Relaxed structures: amorphous Si30Ga29Sn21In20 oxide

A learned potential made each cell by melting and quenching, and DFT then relaxed it at 0 K.

A cell of the glass, with its volume free (Ga11In7O65Si11Sn8), relaxed in r2SCAN+rVV10:
102
Lattice="10.7587 0 0 0 10.7587 0 0 0 10.7587" pbc="T T T"
In 3.82 10.438 0.08
O 10.59 7.409 0.155
In 1.862 3.04 0.34
O 4.074 3.313 0.336
Si 6.683 1.226 0.37
O 7.295 6.818 0.377
In 7.283 4.697 0.513
O 8.005 0.596 1.028
O 4.556 6.39 0.956
In 10.4 5.529 1.124
Si 8.472 9.813 1.12
Ga 5.812 7.926 1.207
O 5.305 1.005 1.265
O 4.061 8.93 1.491
O 10.727 1.993 1.684
O 9.03 4.017 1.735
O 1.353 4.578 1.662
O 10.038 9.809 1.666
O 2.177 10.449 1.909
O 7.344 9 1.988
Sn 4.62 2.726 2.202
O 6.091 4.197 2.191
Ga 0.561 0.374 2.262
O 2.635 2.303 2.268
O 9.465 6.737 2.519
Si 9.654 2.823 2.609
Ga 4.91 5.602 2.622
O 1.644 7.979 2.594
Si 2.833 9.103 2.563
Ga 10.603 8.178 2.694
O 5.761 7.176 3.073
O 8.599 1.822 3.273
Ga 2.007 3.768 3.312
O 3.808 4.344 3.363
In 7.775 7.605 3.661
O 10.636 3.477 3.842
O 3.581 9.362 3.949
O 5.402 2.027 3.977
O 9.45 8.8 3.973
O 0.401 0.217 4.165
O 1.331 5.269 4.598
Sn 7.308 1.87 4.768
O 2.344 2.447 4.872
Ga 4.684 8.271 4.876
O 3.678 6.569 4.952
Ga 9.531 10.354 4.961
Si 10.63 4.585 5.084
O 9.36 5.606 5.108
O 7.712 10.729 5.074
O 6.613 5.43 5.322
O 6.54 8.278 5.309
O 8.315 3.392 5.501
Si 2.128 6.472 5.531
O 1.098 7.695 5.457
Sn 4.271 2.236 5.662
Sn 1.355 0.969 5.807
Si 8.029 4.935 5.915
O 3.63 0.438 6.179
O 10.046 1.123 6.331
O 6.14 1.976 6.414
O 3.844 3.934 6.523
In 4.964 5.697 6.53
O 3.793 8.627 6.487
O 9.385 9.188 6.452
O 0.184 4.007 6.584
Ga 7.465 9.33 6.591
Ga 0.244 8.479 6.848
O 2.174 5.898 7.043
O 1.255 10.084 7.023
Si 4.154 9.978 7.214
O 1.876 1.947 7.543
O 8.249 5.258 7.471
O 5.775 10.02 7.482
Sn 2.051 4.006 7.694
O 7.979 0.116 7.79
Si 9.332 1.025 7.83
O 5.017 6.94 8.053
Ga 6.636 1.548 8.191
O 8.485 2.394 8.245
O 7.595 8.095 8.205
In 9.645 4.102 8.445
O 10.735 7.647 8.497
O 5.062 2.426 8.669
O 3.505 10.311 8.673
Sn 1.538 0.274 8.84
O 10.38 0.742 9.002
O 3.446 4.524 9.082
Ga 6.604 9.349 9.175
O 0.799 3.853 9.324
Si 4.756 3.644 9.646
O 5.783 4.898 9.74
Sn 8.719 7.311 9.697
O 6.312 0.375 9.772
Sn 4.244 6.51 9.755
Si 1.003 7.855 9.825
O 2.288 6.914 9.878
O 1.401 9.398 10.012
O 9.14 5.321 10.083
O 5.288 8.58 10.21
O 8.386 9.234 10.35
O 2.382 1.196 10.368
O 6.927 2.723 10.686

A cell of the glass, with its volume free (Ga10In8O63Si11Sn7), relaxed in r2SCAN+rVV10:
99
Lattice="10.8996 0 0 0 10.8996 0 0 0 10.8996" pbc="T T T"
O 10.785 0.389 0.138
O 4.597 3.124 0.253
Si 1.99 5.93 0.278
O 6.367 7.105 0.334
Ga 4.571 7.528 0.446
O 2.955 0.617 0.663
O 9.945 3.202 0.702
Si 4.425 10.792 0.821
O 4.582 9.233 0.88
O 8.779 9.223 0.959
O 1.68 2.827 1.07
O 0.795 5.273 1.125
O 7.443 1.35 1.21
O 2.956 6.9 1.175
In 1.171 10.147 1.354
Si 0.414 3.72 1.466
Sn 7.377 5.668 1.504
O 9.062 6.648 1.498
In 9.645 1.167 1.632
In 3.531 2.417 1.891
Si 9.406 8.125 2.031
O 0.143 8.326 2.014
O 4.81 0.446 2.326
O 7.835 4.005 2.595
Ga 6.896 2.315 2.752
O 2.501 9.417 2.769
O 0.375 0.565 2.875
O 5.173 3.204 2.941
O 6.196 6.239 2.993
O 0.067 3.424 3.056
In 1.787 7.481 3.071
O 8.72 1.725 3.386
O 8.732 8.48 3.425
O 2.052 5.594 3.646
Ga 3.591 10.642 3.596
Ga 9.294 3.914 3.766
O 3.045 1.542 3.989
O 9.783 5.668 4.101
In 0.918 1.874 4.393
O 6.44 1.536 4.466
Sn 4.869 2.738 4.884
Sn 6.268 6.03 4.937
Ga 7.979 8.687 5.018
O 4.058 9.696 5.025
O 6.192 8.181 5.1
Sn 8.294 1.215 5.313
Ga 2.675 5.736 5.349
O 4.341 6.73 5.278
O 2.005 7.64 5.296
O 8.938 3.239 5.443
O 3.448 4.033 5.394
Si 9.647 6.39 5.498
Si 4.651 8.362 5.61
O 6.19 4.205 5.692
O 8.066 6.777 5.738
O 10.327 7.878 5.65
O 8.165 10.231 5.799
O 10.369 1.092 5.887
O 1 9.952 6.051
O 1.103 3.078 6.181
Si 0.89 8.375 6.159
O 10.328 5.568 6.719
O 4.538 2.083 6.767
Si 0.223 0.133 7.006
O 7.643 1.526 7.202
Sn 2.864 3.236 7.193
In 10.095 3.388 7.168
O 4.45 8.46 7.214
O 2.258 5.317 7.275
In 6.379 3.146 7.745
O 1.122 7.907 7.742
O 1.395 0.898 7.796
O 10.01 10.368 7.964
O 8.144 4.329 8.123
O 6.072 6.486 8.131
Sn 0.646 5.958 8.289
Ga 8.738 0.687 8.458
Si 5.249 7.826 8.468
O 4.649 4.036 8.561
O 9.813 2.141 8.89
Ga 7.634 5.909 8.958
O 10.701 4.445 9.127
O 6.169 8.963 9.138
O 2.639 2.71 9.186
O 8.729 7.366 9.21
Ga 2.218 8.355 9.261
O 3.951 7.585 9.506
O 7.188 2.39 9.699
In 1.433 1.063 9.845
Ga 9.01 3.575 9.904
Si 3.808 3.678 9.902
O 7.87 10.814 9.925
O 1.273 6.88 10.027
O 1.848 9.804 10.143
O 2.952 4.99 10.336
Sn 7.75 8.695 10.275
O 5.401 0.523 10.594
Si 6.893 1.101 10.596
O 7.78 4.891 10.592

A cell of the glass, with its volume free (Ga11In7O65Si11Sn8), relaxed in r2SCAN+rVV10:
102
Lattice="10.979 0 0 0 10.979 0 0 0 10.979" pbc="T T T"
Sn 8.845 7.18 0.111
O 10.43 5.923 0.208
O 7.832 8.965 0.207
O 1.666 2.187 0.299
O 1.035 10.409 0.323
O 3.949 9.717 0.571
Ga 8.46 2.144 0.714
O 3.832 4.465 0.713
Si 2.924 5.819 0.741
O 6.951 6.313 0.736
In 5.53 8.125 0.748
In 5.905 4.382 0.815
O 9.666 0.711 0.979
O 6.641 2.457 0.972
O 3.738 7.138 1.101
Ga 5.628 0.866 1.234
O 1.085 7.738 1.173
Ga 0.545 0.937 1.341
Ga 8.703 10.148 1.438
O 9.156 3.584 1.523
Sn 2.307 9.218 1.618
O 4.054 1.822 1.673
In 2.437 3.299 1.924
O 1.836 5.337 1.918
O 9.136 7.123 2.105
O 7.237 0.039 2.158
Sn 0.054 6.355 2.325
O 0.392 2.454 2.514
O 1.757 0.013 2.586
O 6.181 8.239 2.709
O 4.921 10.683 2.713
O 5.802 4.944 2.789
Si 10.046 3.364 2.871
In 7.315 6.511 2.92
O 9.587 9.688 2.955
Sn 3.436 0.776 3.318
O 10.485 4.806 3.417
Ga 6.397 9.894 3.439
O 2.897 8.772 3.506
O 2.909 2.671 3.855
O 9.115 2.589 3.97
O 10.949 7.553 3.976
Si 9.717 8.61 4.137
Ga 5.915 4.317 4.478
O 8.218 7.953 4.511
O 7.389 5.456 4.732
O 6.488 2.577 4.805
O 2.659 6.499 4.914
Si 2.862 8.117 4.968
Si 8.124 2.418 5.221
O 3.673 0.624 5.298
O 6.111 10.144 5.267
O 4.6 4.778 5.618
O 10.081 9.356 5.57
O 8.03 0.867 5.73
O 4.357 8.23 5.687
Sn 2.635 2.343 5.808
O 1.98 4.206 5.921
Si 3.119 5.343 5.923
O 1.814 8.694 6.045
Sn 7.844 6.733 6.149
In 5.649 1.08 6.277
O 0.904 1.678 6.412
O 8.398 3.438 6.43
Si 5.435 9.159 6.399
Sn 0.191 8.076 6.943
In 9.319 10.78 6.901
O 4.253 2.47 7.002
O 9.527 6.971 7.029
O 6.683 8.273 7.041
O 6.712 5.563 7.387
O 3.243 5.625 7.57
O 4.937 10.212 7.56
Si 0.327 2.199 7.841
O 9.784 1.63 7.869
O 10.794 9.8 7.969
O 6.656 1.748 8.09
Ga 8.396 2.869 8.185
O 0.338 3.759 8.222
In 4.615 4.104 8.157
O 0.8 6.714 8.335
Ga 1.674 5.008 8.547
O 7.767 10.365 8.547
Si 7.205 5.444 8.918
Ga 7.055 8.685 8.947
O 1.126 1.306 8.971
O 2.824 3.434 9.182
O 8.349 4.37 9.23
O 2.25 9.079 9.224
Si 7.083 0.714 9.312
O 7.791 6.961 9.299
Sn 3.975 10.005 9.508
O 5.822 4.872 9.648
O 5.376 8.492 9.646
Ga 0.592 9.834 9.633
O 3.606 0.968 9.66
Si 2.374 1.979 9.813
O 8.249 1.675 9.911
Ga 0.66 7.058 10.233
O 10.332 8.4 10.157
O 2.137 5.878 10.28
O 5.996 0.186 10.39

A cell of the glass, with its volume free (Ga11In7O65Si11Sn8), relaxed in r2SCAN+rVV10:
102
Lattice="11.0604 0 0 0 11.0604 0 0 0 11.0604" pbc="T T T"
Si 4.866 2.676 0.03
O 2.042 8.195 0.094
Ga 5.869 5.553 0.171
O 9.054 2.171 0.329
O 2.173 5.44 0.311
Sn 4.214 8.446 0.607
O 5.398 3.938 0.83
O 6.308 8.624 0.809
Si 1.874 6.811 1.049
Ga 3.204 0.484 1.127
O 5.03 1.404 1.054
O 0.257 3.521 1.077
O 9.863 9.773 1.102
O 1.487 10.766 1.356
Sn 8.707 0.316 1.534
Si 9.931 2.947 1.527
In 2.202 3.758 1.529
O 6.54 6.169 1.786
O 0.524 6.856 1.935
O 4.095 10.008 1.877
O 3.262 7.198 1.982
O 8.517 7.713 2.114
Si 6.944 7.77 2.066
O 10.267 1.448 2.321
O 2.536 1.789 2.335
O 8.988 4.008 2.268
Ga 5.845 1.893 2.633
O 7.62 1.512 2.746
Ga 9.7 8.841 3.01
Sn 0.945 0.576 3.076
In 7.447 4.833 3.195
O 8.411 10.226 3.246
O 2.898 4.738 3.324
O 6.02 8.225 3.305
O 5.792 3.542 3.412
Ga 0.171 6.252 3.678
O 0.202 9.755 3.663
O 5.538 0.533 3.813
Ga 3.247 6.748 3.816
Sn 4.875 9.747 3.854
O 10.913 4.57 4.285
O 9.937 7.424 4.273
Ga 7.418 0.242 4.414
O 0.639 1.993 4.513
O 1.572 7.11 4.468
O 3.498 8.576 4.509
O 2.301 10.905 4.541
Sn 4.247 3.963 4.63
O 4.598 5.98 4.791
Ga 1.612 9.04 4.796
O 7.517 6.05 4.854
O 3.735 2.217 5.236
Si 0.052 3.337 5.264
O 6.343 9.983 5.4
O 8.224 1.016 5.826
Ga 8.949 6.943 5.776
Sn 2.183 1.308 5.949
O 5.7 4.053 6.09
O 9.788 3.07 6.184
Sn 5.987 6.114 6.243
O 1.345 3.395 6.311
O 8.24 8.471 6.468
O 1.486 8.801 6.625
O 0.539 0.588 6.796
O 10.229 6.215 6.848
Si 6.84 9.198 6.758
Si 8.795 2.01 6.913
O 5.643 8.039 6.968
O 2.107 6.018 7.089
O 7.613 5.8 7.433
O 3.202 0.696 7.65
Si 1.744 7.521 7.57
O 7.634 2.706 7.869
Sn 1.719 4.315 8.033
O 4.928 5.732 7.983
O 6.891 10.201 8.028
In 5.598 3.725 8.114
O 9.601 1.265 8.249
Si 0.168 0.857 8.332
O 3.421 3.357 8.277
Si 10.507 6.25 8.43
O 3.081 8.008 8.403
O 0.534 7.452 8.699
In 3.006 10.022 8.692
Ga 4.857 7.387 8.821
O 1.021 2.152 8.911
O 0.082 4.828 8.921
Si 7.696 6.19 8.993
Ga 2.838 1.819 9.249
O 0.56 10.595 9.223
O 6.822 7.513 9.346
O 9.228 6.51 9.394
In 7.887 1.848 9.732
O 5.714 2.353 9.729
O 4.719 9.225 9.821
O 7.017 4.973 9.873
In 6.841 9.511 9.953
O 3.118 0.294 10.311
O 4.588 6.717 10.639
O 3.273 2.837 10.846
O 7.635 0.098 10.856
In 0.494 9.633 11.052

A cell of the glass, with its volume free (Ga10In8O63Si11Sn7), relaxed in r2SCAN+rVV10:
99
Lattice="10.882 0 0 0 10.882 0 0 0 10.882" pbc="T T T"
O 4.611 1.926 0.123
Ga 10.593 6.873 0.194
Si 2.329 6.092 0.308
Ga 0.111 10.136 0.316
O 6.709 0.687 0.632
O 3.334 4.94 0.73
O 9.365 10.022 1.112
Si 5.741 1.877 1.246
O 6.855 3.079 1.225
O 7.036 6.993 1.214
O 4.962 8.881 1.262
Ga 8.44 0.707 1.373
O 1.164 0.257 1.466
O 1.403 6.733 1.478
O 9.53 2.195 1.623
O 9.646 7.227 1.763
O 2.217 2.811 2.081
Si 8.189 6.6 2.198
Sn 0.437 2 2.251
O 8.421 4.998 2.332
Si 7.202 3.959 2.53
Si 4.364 8.409 2.649
O 5.192 1.745 2.744
O 2.775 8.822 2.741
O 5.865 4.799 2.807
O 4.195 6.77 2.822
In 9.318 9.041 3.019
Ga 1.751 10.376 3.15
O 8.092 10.872 3.185
O 0.452 9.053 3.382
Sn 1.495 7.276 3.503
Sn 3.575 2.52 3.595
O 0.826 5.442 3.73
Si 4.798 5.547 3.729
O 8.067 7.4 3.687
O 3.145 0.5 3.809
O 7.515 2.987 3.768
O 0.617 1.064 3.994
O 5.094 8.971 4.023
O 3.669 4.444 4.138
Si 8.188 0.037 4.829
In 4.849 0.044 4.99
O 5.585 6.2 5.015
O 2.908 7.44 5.106
O 9.116 9.584 5.155
O 9.036 1.337 5.331
O 10.501 3.428 5.283
Ga 10.857 5.355 5.345
O 4.408 2.1 5.387
Sn 8.503 3.376 5.38
O 8.87 5.383 5.37
O 0.324 7.34 5.457
Ga 7.995 7.024 5.591
O 6.8 10.844 5.603
Sn 4.803 7.875 5.834
Sn 0.14 1.569 5.94
O 6.76 8.158 6.446
Ga 1.954 6.979 6.618
O 4.305 9.67 6.618
O 1.355 5.238 6.744
In 10.499 8.95 6.724
O 0.853 10.732 6.695
O 7.309 3.106 6.858
O 1.608 2.598 7.063
In 3.747 2.968 7.082
O 9.127 7.288 7.228
O 5.233 4.516 7.454
O 3.834 6.808 7.457
O 10.047 1.73 7.765
Ga 7.151 9.535 7.757
O 1.218 8.07 7.894
Si 6.763 4.074 8.019
O 8.965 10.078 7.98
O 9.998 4.77 8.117
O 7.555 5.475 8.11
O 6.411 0.368 8.259
O 3.718 1.449 8.435
Si 4.353 5.594 8.43
Si 9.052 6.079 8.379
In 1.702 0.875 8.517
Sn 0.978 4.244 8.486
In 4.543 10.378 8.632
O 3.12 4.487 8.706
Si 9.573 0.552 8.75
O 5.973 8.838 9.081
O 6.576 3.207 9.345
O 0.05 0.052 9.535
Ga 1.998 8.447 9.496
O 2.709 10.11 9.496
Ga 6.9 1.462 9.628
O 5.323 5.889 9.627
O 1.297 2.704 9.793
O 9.249 6.68 9.846
O 8.658 1.083 9.961
O 1.03 5.605 10.199
O 3.118 7.239 10.311
O 0.526 8.488 10.614
In 5.657 7.572 10.72
In 3.059 3.147 10.765

A cell of the glass, with its volume free (Ga11In7O65Si11Sn8), relaxed in r2SCAN+rVV10:
102
Lattice="10.8758 0 0 0 10.8758 0 0 0 10.8758" pbc="T T T"
O 0.461 2.275 0.077
Ga 4.807 9.364 0.112
O 6.094 7.748 0.219
O 2.961 9.179 0.206
O 2.898 3.921 0.367
In 8.315 4.204 0.518
Sn 5.054 5.982 0.509
Si 3.738 2.502 0.799
O 5.336 2.306 0.918
In 1.73 5.733 1.137
O 8.825 8.75 1.27
O 10.018 0.233 1.409
O 10.149 4.586 1.527
O 1.048 7.665 1.506
O 3.548 6.713 1.675
In 1.016 1.197 1.935
Sn 2.849 8.606 2.137
O 4.685 9.551 2.07
O 7.526 0.021 2.157
O 2.995 2.04 2.182
O 5.276 4.847 2.168
Si 8.969 10.074 2.167
O 7.447 3.509 2.254
O 1.697 10.266 2.588
O 7.718 5.91 2.744
Ga 7.104 1.795 2.824
Si 10.709 4.108 2.969
O 1.354 4.83 3.006
O 0.158 2.549 3.158
Si 6.569 4.731 3.15
Ga 6.114 10.016 3.191
O 5.52 0.968 3.349
O 6.757 8.356 3.387
O 9.433 9.674 3.628
Ga 3.894 1.619 3.77
Si 7.367 7.022 3.936
O 8.476 1.729 4.062
O 2.72 8.532 4.159
O 9.738 4.523 4.264
O 6.13 5.993 4.432
O 3.976 3.328 4.521
O 6.684 3.582 4.475
Ga 2.423 4.434 4.515
Ga 1.686 10.118 4.5
O 0.23 0.416 4.737
O 2.707 0.804 4.864
O 3.258 5.965 5.019
O 7.122 10.537 5.031
Sn 9.163 0.098 5.105
Ga 8.558 3.299 5.107
O 0.552 6.531 5.141
O 8.47 7.197 5.093
Ga 1.216 1.816 5.466
O 1.306 3.585 5.637
Ga 5.372 3.043 5.753
Sn 2.114 7.463 5.78
Sn 9.747 5.944 5.911
O 5.245 1.291 6.037
O 9.604 2.145 6.169
In 4.956 5.974 6.165
O 1.502 9.298 6.258
Si 6.128 10.858 6.299
O 5.293 9.481 6.477
O 8.39 4.57 6.568
O 9.399 10.039 6.877
O 5.477 4.194 7.122
O 0.849 1.225 7.269
O 3.42 7.094 7.32
O 7.096 0.281 7.593
Si 10.375 2.081 7.581
O 6.264 6.707 7.558
O 10.419 6.342 7.743
Ga 5.891 8.466 7.845
In 1.665 10.285 8.081
Si 8.425 10.37 8.128
O 3.471 0.306 8.177
In 7.091 4.93 8.312
O 10.793 3.391 8.402
O 7.611 8.799 8.447
O 9.323 1.225 8.475
O 2.925 2.979 8.455
Si 3.808 1.661 8.936
Si 3.305 7.531 8.928
O 1.806 8.189 8.922
O 5.391 1.993 9.04
O 4.538 8.615 9.105
Si 10.187 6.063 9.305
O 8.906 5.063 9.546
Sn 1.47 3.506 9.66
O 8.802 10.254 9.765
O 3.618 6.265 9.895
O 0.528 10.575 9.852
O 0.716 5.413 10.039
O 9.804 7.483 10.06
Sn 9.844 1 10.414
O 6.453 4.918 10.375
Ga 6.354 1.389 10.479
O 3.234 1.473 10.511
Sn 7.826 8.617 10.483
O 6.286 10.381 10.564
In 0.673 8.704 10.67
O 8.109 2.085 10.792
